Relaxed surfaces of SbScHf (Cmcm)

Miller indices refer to the conventional cell with roughly a = 4.2 Å, b = 32.1 Å, c = 4.2 Å. A slab's termination, or an adsorbate's site, needn't be the most stable one. Unless it was free, the lattice is the bulk crystal's, which may come from another functional.

A (010) slab (4 Hf, 4 Sb and 4 Sc atoms), relaxed in r2SCAN+rVV10:
12
Lattice="4.2051 0 0 0 4.2083 0 0 0 28.2659" pbc="T T F"
Sb 0 3.156 7.369
Sc 2.103 1.052 7.779
Sc 0 3.156 10.241
Sb 2.103 1.052 10.735
Hf 0 1.052 12.992
Hf 2.103 3.156 13.03
Hf 2.103 1.052 15.236
Hf 0 3.156 15.274
Sb 2.103 3.156 17.531
Sc 0 1.052 18.025
Sc 2.103 3.156 20.487
Sb 0 1.052 20.897

A (131) slab (16 Hf, 16 Sb and 16 Sc atoms), relaxed in r2SCAN+rVV10:
48
Lattice="5.9492 0 0 -1.4906 16.6164 0 0 0 26.0603" pbc="T T F"
Sb 0.733 6.269 7.479
Sc 3.713 6.667 7.84
Hf 5.167 3.743 8.332
Sb 3.709 9.405 8.279
Hf 2.244 3.776 8.36
Sc 0.734 9.156 8.607
Sb 0.738 12.062 8.967
Hf 0.769 1.221 9.134
Hf 3.678 1.241 9.139
Sc 3.714 12.08 9.364
Sb 3.711 15.184 9.781
Sc 0.743 14.738 9.873
Sb 3.725 5.466 10.471
Sc 0.751 5.877 10.487
Sc 3.714 8.443 11.148
Hf 2.236 2.9 11.233
Hf 5.204 2.87 11.196
Sb 0.74 8.55 11.36
Sc 0.737 11.403 11.915
Hf 3.726 0.308 11.969
Hf 0.745 0.358 11.968
Sb 3.712 11.211 12.046
Sc 3.707 13.956 12.606
Sb 0.735 14.342 12.795
Sb 0.742 4.671 13.266
Sc 3.72 5.057 13.454
Sb 3.715 7.802 14.015
Hf 2.223 2.038 14.092
Hf 5.191 2.088 14.091
Sc 0.74 7.61 14.145
Sb 0.737 10.462 14.7
Hf -0.758 16.113 14.827
Sc 3.712 10.569 14.913
Hf 2.222 16.142 14.864
Sc 0.727 13.136 15.573
Sb 3.701 13.547 15.589
Sc 0.735 4.275 16.187
Sb 3.715 3.829 16.28
Sc 3.712 6.932 16.696
Hf 2.199 1.175 16.926
Hf 5.239 1.155 16.922
Sb 0.739 6.95 17.093
Sc 0.743 9.857 17.453
Hf -0.766 15.236 17.7
Hf 2.26 15.27 17.728
Sb 3.718 9.607 17.781
Sc 3.714 12.346 18.22
Sb 0.744 12.743 18.581
